Relaxed structures from a DFT study of Cu on Al's site at the antiphase boundary on (112) in RuAl (Pm-3m)

They can include metastable forms and reference structures, such as a clean host or a free molecule. Learned potentials proposed many of the starting structures, and made any amorphous part.

A guest at one site (Al79CuRu80), relaxed in r2SCAN:
160
Lattice="8.4377 0 0 0 10.334 0 0 -1.3438 24.4593" pbc="T T T"
Al 2.11 1.098 0.574
Al 6.328 1.098 0.574
Ru 2.108 3.681 0.576
Ru 6.329 3.681 0.576
Al 2.11 6.266 0.573
Al 6.328 6.266 0.573
Ru 2.109 8.849 0.576
Ru 6.329 8.849 0.576
Ru 0 1.955 1.791
Ru 4.219 1.955 1.793
Al 0 4.537 1.793
Al 4.219 4.539 1.788
Ru 0 7.121 1.795
Ru 4.219 7.122 1.794
Al 0 9.706 1.79
Al 4.219 9.706 1.789
Ru 2.11 0.228 3.011
Ru 6.328 0.228 3.011
Al 2.109 2.811 3.011
Al 6.329 2.811 3.011
Ru 2.108 5.394 3.011
Ru 6.329 5.394 3.011
Al 2.109 7.978 3.012
Al 6.329 7.978 3.012
Al 0 1.089 4.225
Al 4.219 1.089 4.228
Ru 0 3.668 4.232
Ru 4.219 3.669 4.224
Al 0 6.256 4.229
Al 4.219 6.255 4.227
Ru 0 8.84 4.228
Ru 4.219 8.838 4.226
Ru 2.106 1.95 5.448
Ru 6.331 1.95 5.448
Al 2.111 4.532 5.447
Al 6.327 4.532 5.447
Ru 2.11 7.117 5.447
Ru 6.328 7.117 5.447
Al 2.108 9.7 5.448
Al 6.329 9.7 5.448
Ru 0 0.233 6.658
Ru 4.219 0.228 6.66
Al 0 2.796 6.695
Al 4.219 2.804 6.671
Ru 0 5.388 6.658
Ru 4.219 5.389 6.657
Al 0 7.971 6.671
Al 4.219 7.969 6.668
Al 2.105 1.067 7.892
Al 6.333 1.067 7.892
Ru 2.106 3.656 7.88
Ru 6.331 3.656 7.88
Al 2.108 6.227 7.89
Al 6.329 6.227 7.89
Ru 2.115 8.824 7.873
Ru 6.323 8.824 7.873
Al 0 9.677 9.045
Ru 4.219 1.928 9.125
Al 0 4.507 9.058
Al 4.219 4.515 9.054
Ru 0 7.08 9.119
Ru 4.219 7.089 9.119
Al 4.219 9.688 9.059
Ru 0 1.906 9.186
Al 2.112 7.867 10.236
Al 6.326 7.867 10.236
Al 2.113 2.704 10.252
Al 6.325 2.704 10.252
Ru 2.091 0.109 10.435
Ru 6.347 0.109 10.435
Ru 2.109 5.293 10.446
Ru 6.329 5.293 10.446
Al 4.219 1.035 11.455
Ru 4.219 3.639 11.547
Al 0 6.199 11.453
Al 4.219 6.209 11.452
Ru 0 8.806 11.513
Ru 4.219 8.808 11.539
Ru 0 3.605 11.574
Cu 0 1.034 11.654
Ru 2.109 4.104 12.84
Ru 6.328 4.104 12.84
Ru 2.101 9.295 12.809
Ru 6.337 9.295 12.809
Al 2.058 1.546 12.908
Al 6.38 1.546 12.908
Al 2.109 6.713 12.932
Al 6.329 6.713 12.932
Ru 4.219 2.438 13.923
Ru 0 7.631 13.931
Ru 4.219 7.62 13.936
Ru 0 2.505 14.006
Al 0 -0.111 14.133
Al 4.219 -0.134 14.138
Al 4.219 5.027 14.147
Al 0 5.056 14.151
Ru 2.107 0.661 15.255
Ru 6.331 0.661 15.255
Al 2.12 3.238 15.339
Al 6.318 3.238 15.339
Ru 2.113 5.83 15.264
Ru 6.325 5.83 15.264
Al 2.109 8.405 15.326
Al 6.329 8.405 15.326
Al 0 1.519 16.507
Al 4.219 1.518 16.489
Ru 0 4.1 16.523
Ru 4.219 4.091 16.518
Al 0 6.692 16.493
Al 4.219 6.687 16.496
Ru 0 9.259 16.505
Ru 4.219 9.257 16.509
Al 2.108 -0.219 17.713
Al 6.33 -0.219 17.713
Ru 2.111 2.357 17.733
Ru 6.326 2.357 17.733
Al 2.11 4.949 17.719
Al 6.328 4.949 17.719
Ru 2.109 7.525 17.731
Ru 6.328 7.525 17.731
Ru 0 0.633 18.947
Ru 4.219 0.634 18.94
Al 0 3.217 18.943
Al 4.219 3.218 18.945
Ru 0 5.803 18.945
Ru 4.219 5.803 18.945
Al 0 8.387 18.939
Al 4.219 8.386 18.942
Ru 2.109 -1.084 20.163
Ru 6.329 -1.084 20.163
Al 2.11 1.497 20.163
Al 6.328 1.497 20.163
Ru 2.109 4.083 20.164
Ru 6.329 4.083 20.164
Al 2.11 6.665 20.162
Al 6.328 6.665 20.162
Al 0 -0.226 21.381
Al 4.219 -0.225 21.377
Ru 0 2.358 21.38
Ru 4.219 2.358 21.38
Al 0 4.941 21.381
Al 4.219 4.941 21.38
Ru 0 7.525 21.38
Ru 4.219 7.525 21.38
Ru 2.11 0.63 22.597
Ru 6.327 0.63 22.597
Al 2.11 3.214 22.601
Al 6.328 3.214 22.601
Ru 2.109 5.798 22.597
Ru 6.328 5.798 22.597
Al 2.109 8.381 22.601
Al 6.329 8.381 22.601
Ru 0 -1.098 23.815
Ru 4.219 -1.097 23.813
Al 0 1.485 23.815
Al 4.219 1.487 23.817
Ru 0 4.069 23.815
Ru 4.219 4.07 23.814
Al 0 6.652 23.818
Al 4.219 6.653 23.818

A guest at one site (Al79CuRu80), relaxed in r2SCAN:
160
Lattice="8.4377 0 0 0 10.334 0 0 -1.3438 24.4593" pbc="T T T"
Al 2.109 1.1 0.575
Al 6.328 1.1 0.574
Ru 2.109 3.683 0.577
Ru 6.328 3.683 0.578
Al 2.109 6.265 0.581
Al 6.328 6.267 0.574
Ru 2.109 8.85 0.578
Ru 6.328 8.85 0.578
Ru 0 1.961 1.795
Ru 4.219 1.961 1.795
Al 0.001 4.545 1.792
Al 4.218 4.545 1.792
Ru 0.001 7.128 1.795
Ru 4.218 7.128 1.795
Al 0 9.711 1.792
Al 4.219 9.711 1.792
Ru 2.109 0.24 3.015
Ru 6.328 0.238 3.012
Al 2.109 2.82 3.013
Al 6.328 2.821 3.016
Ru 2.109 5.401 3.023
Ru 6.328 5.404 3.011
Al 2.109 7.987 3.014
Al 6.328 7.988 3.014
Al -0.001 1.102 4.229
Al 4.22 1.102 4.229
Ru 0.004 3.683 4.231
Ru 4.215 3.683 4.231
Al 4.22 6.268 4.229
Al 8.437 6.268 4.229
Ru 0.001 8.851 4.231
Ru 4.218 8.851 4.231
Al 6.328 4.55 5.446
Ru 6.328 7.128 5.449
Al 6.328 9.714 5.446
Ru 2.109 1.965 5.451
Ru 6.328 1.966 5.454
Al 2.109 4.534 5.485
Ru 2.109 7.128 5.45
Al 2.109 9.715 5.453
Ru 4.224 0.249 6.659
Ru 8.433 0.249 6.659
Al 0.012 2.829 6.671
Al 4.207 2.829 6.671
Ru 0.001 5.411 6.659
Ru 4.217 5.411 6.659
Al 0 7.99 6.672
Al 4.219 7.99 6.672
Al 2.109 1.078 7.902
Al 6.328 1.088 7.907
Ru 6.328 3.676 7.867
Al 2.109 6.241 7.895
Al 6.328 6.253 7.895
Ru 2.109 8.839 7.877
Ru 6.328 8.848 7.874
Ru 2.109 3.654 7.965
Ru 0.017 1.97 9.116
Ru 4.202 1.97 9.116
Al 4.234 4.556 9.058
Al 8.423 4.556 9.058
Ru 0.001 7.126 9.126
Ru 4.218 7.126 9.126
Al 4.222 9.717 9.052
Al 8.434 9.717 9.052
Al 6.328 2.739 10.229
Al 6.328 7.911 10.249
Al 2.109 7.888 10.257
Ru 2.109 0.125 10.429
Ru 6.328 0.166 10.453
Cu 2.109 2.701 10.459
Ru 2.109 5.297 10.454
Ru 6.328 5.335 10.453
Al 0.012 1.095 11.433
Al 4.207 1.095 11.433
Ru 4.237 3.681 11.534
Ru 8.419 3.681 11.534
Al 0.003 6.255 11.454
Al 4.216 6.255 11.454
Ru 4.22 8.849 11.548
Ru 8.437 8.849 11.548
Ru 2.109 4.077 12.818
Ru 6.328 4.09 12.839
Ru 6.328 9.242 12.834
Ru 2.109 9.252 12.828
Al 2.109 1.517 12.923
Al 6.328 1.502 12.922
Al 2.109 6.662 12.947
Al 6.328 6.672 12.938
Ru 4.221 2.429 13.924
Ru 8.436 2.429 13.924
Ru 0.003 7.595 13.934
Ru 4.216 7.595 13.934
Al 0.001 -0.153 14.132
Al 4.218 -0.153 14.132
Al 0.014 5.01 14.128
Al 4.205 5.01 14.128
Ru 2.109 0.629 15.255
Ru 6.328 0.626 15.255
Al 2.109 3.208 15.323
Al 6.328 3.202 15.327
Ru 2.109 5.801 15.274
Ru 6.328 5.79 15.259
Al 2.109 8.375 15.332
Al 6.328 8.37 15.331
Al -0.001 1.496 16.486
Al 4.219 1.496 16.486
Ru 0.001 4.067 16.51
Ru 4.218 4.067 16.51
Al 4.222 6.662 16.49
Al 8.434 6.662 16.49
Ru 0 9.234 16.512
Ru 4.219 9.234 16.512
Al 2.109 -0.24 17.713
Al 6.328 -0.24 17.714
Ru 2.109 2.336 17.727
Ru 6.328 2.335 17.729
Al 2.109 4.923 17.719
Al 6.328 4.925 17.714
Ru 2.109 7.503 17.733
Ru 6.328 7.504 17.732
Ru 0 0.618 18.94
Ru 4.218 0.618 18.94
Al 0.001 3.201 18.94
Al 4.218 3.201 18.94
Ru 0 5.785 18.941
Ru 4.219 5.785 18.941
Al 0.001 8.369 18.942
Al 4.218 8.369 18.942
Ru 2.109 -1.097 20.162
Ru 6.328 -1.099 20.162
Al 2.109 1.484 20.161
Al 6.328 1.483 20.161
Ru 2.109 4.069 20.163
Ru 6.328 4.068 20.162
Al 6.328 6.65 20.163
Al 2.109 6.65 20.164
Al 0 -0.236 21.378
Al 4.219 -0.236 21.378
Ru -0.001 2.347 21.378
Ru 4.219 2.347 21.378
Al 0 4.931 21.379
Al 4.219 4.931 21.379
Ru 0 7.515 21.379
Ru 4.219 7.515 21.379
Ru 2.109 0.623 22.596
Ru 6.328 0.624 22.597
Al 2.109 3.205 22.6
Al 6.328 3.206 22.601
Ru 2.109 5.788 22.599
Ru 6.328 5.79 22.598
Al 2.109 8.372 22.6
Al 6.328 8.373 22.601
Ru 0 -1.1 23.814
Ru 4.218 -1.1 23.814
Al 0 1.483 23.816
Al 4.219 1.483 23.816
Ru 0.001 4.067 23.815
Ru 4.218 4.067 23.815
Al -0.001 6.651 23.817
Al 4.219 6.651 23.817

A guest at one site (Al79CuRu80), relaxed in r2SCAN:
160
Lattice="8.4377 0 0 0 10.334 0 0 -1.3438 24.4593" pbc="T T T"
Al 2.11 1.101 0.575
Al 6.328 1.101 0.575
Ru 2.11 3.684 0.577
Ru 6.328 3.684 0.577
Al 2.11 6.268 0.577
Al 6.328 6.268 0.577
Ru 2.108 8.852 0.578
Ru 6.329 8.852 0.578
Ru 0 1.968 1.796
Ru 4.219 1.966 1.793
Al 0 4.55 1.791
Al 4.219 4.549 1.792
Ru 0 7.131 1.795
Ru 4.219 7.131 1.796
Al 0 9.716 1.794
Al 4.219 9.716 1.792
Ru 2.109 0.244 3.015
Ru 6.328 0.244 3.015
Al 2.11 2.825 3.014
Al 6.328 2.825 3.014
Ru 2.109 5.409 3.014
Ru 6.329 5.409 3.014
Al 2.108 7.992 3.014
Al 6.33 7.992 3.014
Al 0 1.11 4.23
Al 4.219 1.106 4.226
Ru 0 3.694 4.227
Ru 4.219 3.689 4.231
Al 0 6.272 4.235
Al 4.219 6.275 4.231
Ru 0 8.858 4.233
Ru 4.219 8.852 4.227
Ru 2.106 7.134 5.449
Ru 6.332 7.134 5.449
Al 2.113 9.721 5.447
Al 6.325 9.721 5.447
Ru 2.116 1.973 5.45
Ru 6.322 1.973 5.45
Al 2.107 4.555 5.451
Al 6.331 4.555 5.451
Ru 0 0.252 6.658
Ru 4.219 0.259 6.66
Al 0 2.825 6.664
Al 4.219 2.842 6.678
Ru 0 5.406 6.694
Ru 4.219 5.417 6.658
Al 0 7.995 6.672
Al 4.219 8.001 6.668
Al 2.108 1.103 7.896
Al 6.33 1.103 7.896
Ru 2.082 3.706 7.886
Ru 6.355 3.706 7.886
Al 2.115 6.273 7.901
Al 6.323 6.273 7.901
Ru 2.108 8.866 7.876
Ru 6.33 8.866 7.876
Ru 0 1.978 9.12
Ru 4.219 1.978 9.117
Cu 0 4.565 9.109
Al 4.219 4.561 9.052
Ru 0 7.132 9.12
Ru 4.219 7.146 9.124
Al 0 9.73 9.058
Al 4.219 9.732 9.056
Al 2.108 2.756 10.256
Al 6.33 2.756 10.256
Al 2.107 7.921 10.251
Al 6.331 7.921 10.251
Ru 2.111 0.174 10.453
Ru 6.327 0.174 10.453
Ru 2.117 5.341 10.456
Ru 6.32 5.341 10.456
Al 0 1.103 11.447
Al 4.219 1.116 11.445
Al 0 6.259 11.442
Al 4.219 6.284 11.45
Ru 0 3.696 11.542
Ru 0 8.857 11.548
Ru 4.219 8.868 11.549
Ru 4.219 3.704 11.555
Ru 2.108 4.057 12.833
Ru 6.33 4.057 12.833
Ru 2.109 9.226 12.834
Ru 6.329 9.226 12.834
Al 2.109 1.48 12.937
Al 6.328 1.48 12.937
Al 2.11 6.644 12.932
Al 6.327 6.644 12.932
Ru 0 2.41 13.927
Ru 4.219 2.411 13.93
Ru 0 7.578 13.927
Ru 4.219 7.581 13.93
Al 0 -0.171 14.136
Al 4.219 -0.169 14.136
Al 0 4.993 14.134
Al 4.219 4.999 14.134
Ru 2.109 0.61 15.263
Ru 6.328 0.61 15.263
Al 2.109 3.187 15.329
Al 6.329 3.187 15.329
Ru 2.108 5.776 15.26
Ru 6.329 5.776 15.26
Al 2.109 8.354 15.331
Al 6.328 8.354 15.331
Al 0 1.482 16.491
Al 4.219 1.484 16.491
Ru 0 4.054 16.515
Ru 4.219 4.055 16.513
Al 0 6.649 16.49
Al 4.219 6.65 16.489
Ru 0 9.22 16.514
Ru 4.219 9.222 16.516
Al 2.108 -0.254 17.718
Al 6.329 -0.254 17.718
Ru 2.109 2.324 17.732
Ru 6.329 2.324 17.732
Al 2.11 4.913 17.716
Al 6.328 4.913 17.716
Ru 2.109 7.491 17.732
Ru 6.328 7.491 17.732
Ru 0 0.609 18.943
Ru 4.219 0.608 18.942
Al 0 3.192 18.943
Al 4.219 3.191 18.941
Ru 0 5.776 18.942
Ru 4.219 5.775 18.943
Al 0 8.358 18.943
Al 4.219 8.357 18.944
Ru 2.11 -1.106 20.163
Ru 6.328 -1.106 20.163
Al 2.109 1.476 20.163
Al 6.328 1.476 20.163
Ru 2.11 4.062 20.163
Ru 6.328 4.062 20.163
Al 2.11 6.643 20.164
Al 6.328 6.643 20.164
Al 0 -0.242 21.38
Al 4.219 -0.242 21.379
Ru 0 2.342 21.38
Ru 4.219 2.342 21.379
Al 0 4.925 21.378
Al 4.219 4.926 21.379
Ru 0 7.508 21.38
Ru 4.219 7.509 21.381
Ru 2.109 0.62 22.598
Ru 6.329 0.62 22.598
Al 2.109 3.203 22.6
Al 6.329 3.203 22.6
Ru 2.109 5.786 22.598
Ru 6.329 5.786 22.598
Al 2.109 8.37 22.601
Al 6.328 8.37 22.601
Ru 0 -1.101 23.816
Ru 4.219 -1.102 23.815
Al 0 1.483 23.817
Al 4.219 1.482 23.816
Ru 0 4.067 23.815
Ru 4.219 4.065 23.815
Al 4.219 6.649 23.818
Al 0 6.65 23.818

A guest at one site (Al79CuRu80), relaxed in r2SCAN:
160
Lattice="8.4377 0 0 0 10.334 0 0 -1.3438 24.4593" pbc="T T T"
Al 2.106 1.104 0.575
Al 6.332 1.104 0.575
Ru 2.092 3.693 0.587
Ru 6.346 3.693 0.587
Al 2.116 6.273 0.571
Al 6.322 6.273 0.571
Ru 2.107 8.852 0.582
Ru 6.331 8.852 0.582
Ru 0 1.985 1.795
Ru 4.219 1.966 1.782
Cu 0 4.548 1.79
Al 4.219 4.547 1.79
Ru 0 7.108 1.793
Ru 4.219 7.127 1.803
Al 0 9.714 1.79
Al 4.219 9.714 1.79
Ru 2.106 0.239 3.006
Ru 6.331 0.239 3.006
Al 2.117 2.818 3.014
Al 6.321 2.818 3.014
Ru 2.091 5.399 3
Ru 6.346 5.399 3
Al 2.106 7.987 3.01
Al 6.331 7.987 3.01
Al 0 1.109 4.224
Al 4.219 1.111 4.224
Ru 0 3.695 4.204
Ru 4.219 3.7 4.225
Al 0 6.276 4.23
Al 4.219 6.275 4.226
Ru 0 8.855 4.222
Ru 4.219 8.857 4.222
Ru 2.106 1.977 5.447
Ru 6.332 1.977 5.447
Al 2.107 4.558 5.442
Al 6.331 4.558 5.442
Ru 2.112 7.139 5.443
Ru 6.325 7.139 5.443
Al 2.111 9.727 5.442
Al 6.326 9.727 5.442
Ru 0 0.254 6.652
Ru 4.219 0.26 6.654
Al 0 2.832 6.671
Al 4.219 2.833 6.665
Ru 0 5.418 6.656
Ru 4.219 5.423 6.654
Al 0 8 6.668
Al 4.219 8.002 6.669
Al 2.108 1.096 7.896
Al 6.329 1.096 7.896
Ru 2.11 3.694 7.871
Ru 6.328 3.694 7.871
Al 2.11 6.264 7.895
Al 6.328 6.264 7.895
Ru 2.11 8.857 7.869
Ru 6.328 8.857 7.869
Ru 0 1.967 9.125
Ru 4.219 1.969 9.122
Al 0 4.556 9.057
Al 4.219 4.559 9.056
Ru 0 7.133 9.122
Ru 4.219 7.136 9.123
Al 0 9.723 9.052
Al 4.219 9.725 9.054
Al 2.11 2.751 10.249
Al 6.328 2.751 10.249
Al 2.109 7.918 10.248
Al 6.329 7.918 10.248
Ru 2.108 0.169 10.455
Ru 6.329 0.169 10.455
Ru 2.109 5.336 10.456
Ru 6.329 5.336 10.456
Al 4.219 1.099 11.449
Al 0 1.099 11.451
Al 0 6.267 11.451
Al 4.219 6.267 11.45
Ru 0 3.686 11.553
Ru 4.219 3.687 11.553
Ru 0 8.856 11.552
Ru 4.219 8.854 11.553
Ru 2.109 4.062 12.837
Ru 6.328 4.062 12.837
Ru 2.11 9.23 12.836
Ru 6.328 9.23 12.836
Al 2.11 1.483 12.94
Al 6.328 1.483 12.94
Al 2.109 6.651 12.939
Al 6.328 6.651 12.939
Ru 0 2.414 13.935
Ru 4.219 2.414 13.934
Ru 0 7.582 13.933
Ru 4.219 7.581 13.935
Al 0 -0.168 14.141
Al 4.219 -0.168 14.141
Al 0 5 14.14
Al 4.219 5 14.14
Ru 2.11 0.614 15.267
Ru 6.328 0.614 15.267
Al 2.109 3.191 15.334
Al 6.329 3.191 15.334
Ru 2.109 5.781 15.266
Ru 6.328 5.781 15.266
Al 2.109 8.359 15.334
Al 6.328 8.359 15.334
Al 0 1.486 16.494
Al 4.219 1.485 16.494
Ru 0 4.057 16.518
Ru 4.219 4.056 16.518
Al 0 6.653 16.492
Al 4.219 6.652 16.495
Ru 0 9.223 16.519
Ru 4.219 9.223 16.519
Al 2.11 -0.251 17.722
Al 6.328 -0.251 17.722
Ru 2.11 2.326 17.736
Ru 6.328 2.326 17.736
Al 2.111 4.916 17.721
Al 6.327 4.916 17.721
Ru 2.108 7.494 17.735
Ru 6.329 7.494 17.735
Ru 0 0.615 18.947
Ru 4.219 0.611 18.946
Al 0 3.196 18.946
Al 4.219 3.194 18.946
Ru 0 5.78 18.942
Ru 4.219 5.778 18.947
Al 0 8.363 18.949
Al 4.219 8.36 18.947
Ru 2.11 -1.101 20.169
Ru 6.328 -1.101 20.169
Al 2.109 1.479 20.168
Al 6.329 1.479 20.168
Ru 2.11 4.064 20.166
Ru 6.328 4.064 20.166
Al 2.107 6.646 20.166
Al 6.33 6.646 20.166
Al 0 -0.237 21.384
Al 4.219 -0.241 21.383
Ru 4.219 2.344 21.382
Ru 0 2.351 21.383
Al 0 4.931 21.378
Al 4.219 4.927 21.385
Ru 0 7.515 21.386
Ru 4.219 7.506 21.383
Ru 2.112 0.623 22.602
Ru 6.325 0.623 22.602
Al 2.108 3.203 22.604
Al 6.33 3.203 22.604
Ru 2.106 5.784 22.597
Ru 6.332 5.784 22.597
Al 2.111 8.369 22.605
Al 6.326 8.369 22.605
Ru 0 -1.102 23.819
Ru 4.219 -1.104 23.819
Al 0 1.48 23.815
Al 4.219 1.481 23.817
Ru 0 4.059 23.833
Ru 4.219 4.054 23.817
Al 0 6.647 23.82
Al 4.219 6.645 23.82

A guest at one site (Al79CuRu80), relaxed in r2SCAN:
160
Lattice="8.4377 0 0 0 10.334 0 0 -1.3438 24.4593" pbc="T T T"
Cu 2.109 1.103 0.574
Al 6.328 1.101 0.574
Ru 2.109 3.663 0.576
Ru 6.328 3.681 0.586
Al 2.109 6.269 0.574
Al 6.328 6.268 0.574
Ru 2.109 8.874 0.578
Ru 6.328 8.855 0.566
Ru 0.017 1.956 1.782
Ru 4.201 1.956 1.782
Al 0.003 4.544 1.789
Al 4.216 4.544 1.789
Ru 0.003 7.129 1.788
Ru 4.216 7.129 1.788
Al 4.226 9.709 1.793
Al 8.43 9.709 1.793
Ru 2.109 0.248 2.989
Ru 6.328 0.252 3.009
Al 2.109 2.827 3.014
Al 6.328 2.826 3.011
Ru 2.109 5.409 3.006
Ru 6.328 5.41 3.006
Al 2.109 7.994 3.008
Al 6.328 7.996 3.009
Al 0.002 1.107 4.223
Al 4.217 1.107 4.223
Ru 4.222 3.686 4.224
Ru 8.435 3.686 4.224
Al 4.221 6.275 4.223
Al 8.436 6.275 4.223
Ru 0.004 8.858 4.227
Ru 4.215 8.858 4.227
Ru 2.109 1.967 5.445
Ru 6.328 1.973 5.444
Al 2.109 4.556 5.443
Al 6.328 4.558 5.443
Ru 2.109 7.136 5.441
Ru 6.328 7.144 5.445
Al 2.109 9.722 5.446
Al 6.328 9.724 5.44
Ru -0.001 0.257 6.655
Ru 4.219 0.257 6.655
Al 0 2.834 6.669
Al 4.219 2.834 6.669
Ru 0 5.421 6.653
Ru 4.219 5.421 6.653
Al 0.002 8 6.67
Al 4.217 8 6.67
Al 2.109 1.096 7.898
Al 6.328 1.098 7.897
Ru 2.109 3.69 7.871
Ru 6.328 3.694 7.871
Al 2.109 6.264 7.892
Al 6.328 6.265 7.896
Ru 2.109 8.86 7.874
Ru 6.328 8.861 7.871
Ru 0 1.97 9.123
Ru 4.219 1.97 9.123
Al -0.001 4.559 9.055
Al 4.219 4.559 9.055
Ru 0.001 7.136 9.124
Ru 4.217 7.136 9.124
Al -0.001 9.726 9.056
Al 4.219 9.726 9.056
Al 6.328 7.918 10.249
Al 2.109 2.751 10.25
Al 6.328 2.752 10.25
Al 2.109 7.918 10.251
Ru 2.109 0.17 10.458
Ru 6.328 0.169 10.456
Ru 2.109 5.337 10.455
Ru 6.328 5.337 10.456
Al 0 1.101 11.451
Al 4.219 1.101 11.451
Al 0 6.268 11.451
Al 4.219 6.268 11.451
Ru 0 3.689 11.553
Ru 4.219 3.689 11.553
Ru -0.001 8.856 11.553
Ru 4.219 8.856 11.553
Ru 2.109 4.062 12.836
Ru 6.328 4.061 12.837
Ru 2.109 9.227 12.837
Ru 6.328 9.23 12.838
Al 2.109 1.482 12.938
Al 6.328 1.483 12.94
Al 2.109 6.649 12.941
Al 6.328 6.65 12.94
Ru 0 2.413 13.934
Ru 4.218 2.413 13.934
Ru 0 7.58 13.934
Ru 4.219 7.58 13.934
Al 0.001 -0.168 14.14
Al 4.218 -0.168 14.14
Al 0 4.999 14.14
Al 4.219 4.999 14.14
Ru 2.109 0.614 15.266
Ru 6.328 0.613 15.267
Al 2.109 3.192 15.333
Al 6.328 3.191 15.335
Ru 2.109 5.78 15.267
Ru 6.328 5.78 15.267
Al 2.109 8.358 15.334
Al 6.328 8.357 15.334
Al 4.22 1.485 16.495
Al 8.437 1.485 16.495
Ru 0.001 4.057 16.518
Ru 4.218 4.057 16.518
Al 0 6.652 16.495
Al 4.219 6.652 16.495
Ru 0 9.223 16.519
Ru 4.219 9.223 16.519
Al 6.328 -0.251 17.721
Al 2.109 -0.249 17.72
Ru 2.109 2.327 17.733
Ru 6.328 2.327 17.737
Al 2.109 4.918 17.724
Al 6.328 4.916 17.721
Ru 2.109 7.497 17.736
Ru 6.328 7.494 17.736
Ru 0 0.611 18.946
Ru 4.219 0.611 18.946
Al 0.002 3.194 18.946
Al 4.217 3.194 18.946
Ru 0 5.78 18.948
Ru 4.219 5.78 18.948
Al 0.001 8.361 18.948
Al 4.218 8.361 18.948
Ru 2.109 -1.097 20.167
Ru 6.328 -1.104 20.166
Al 2.109 1.481 20.164
Al 6.328 1.478 20.17
Ru 2.109 4.068 20.169
Ru 6.328 4.059 20.166
Al 2.109 6.647 20.168
Al 6.328 6.644 20.167
Al 0.002 -0.241 21.383
Al 4.217 -0.241 21.383
Ru 0.003 2.339 21.38
Ru 4.215 2.339 21.38
Al 4.221 4.925 21.384
Al 8.436 4.925 21.384
Ru 4.222 7.512 21.384
Ru 8.434 7.512 21.384
Ru 2.109 0.613 22.617
Ru 6.328 0.609 22.6
Al 2.109 3.2 22.604
Al 6.328 3.199 22.603
Ru 2.109 5.786 22.602
Ru 6.328 5.785 22.603
Al 2.109 8.367 22.598
Al 6.328 8.369 22.601
Ru 0.018 -1.094 23.826
Ru 4.201 -1.094 23.826
Al 4.225 1.487 23.814
Al 8.432 1.487 23.814
Ru 0.002 4.067 23.82
Ru 4.216 4.067 23.82
Al 0.004 6.653 23.818
Al 4.215 6.653 23.818
